Relaxed crystal structures

YbNiZn (P-62m), relaxed in PBE:
{"group": "P-62m", "cell": {"a": 6.914, "c": 3.868}, "sites": [["Yb", "3f", 0.4123, 0, 0], ["Zn", "3g", 0.7572, 0, 0.5], ["Ni", "1a", 0, 0, 0], ["Ni", "2d", "1/3", "2/3", 0.5]]}
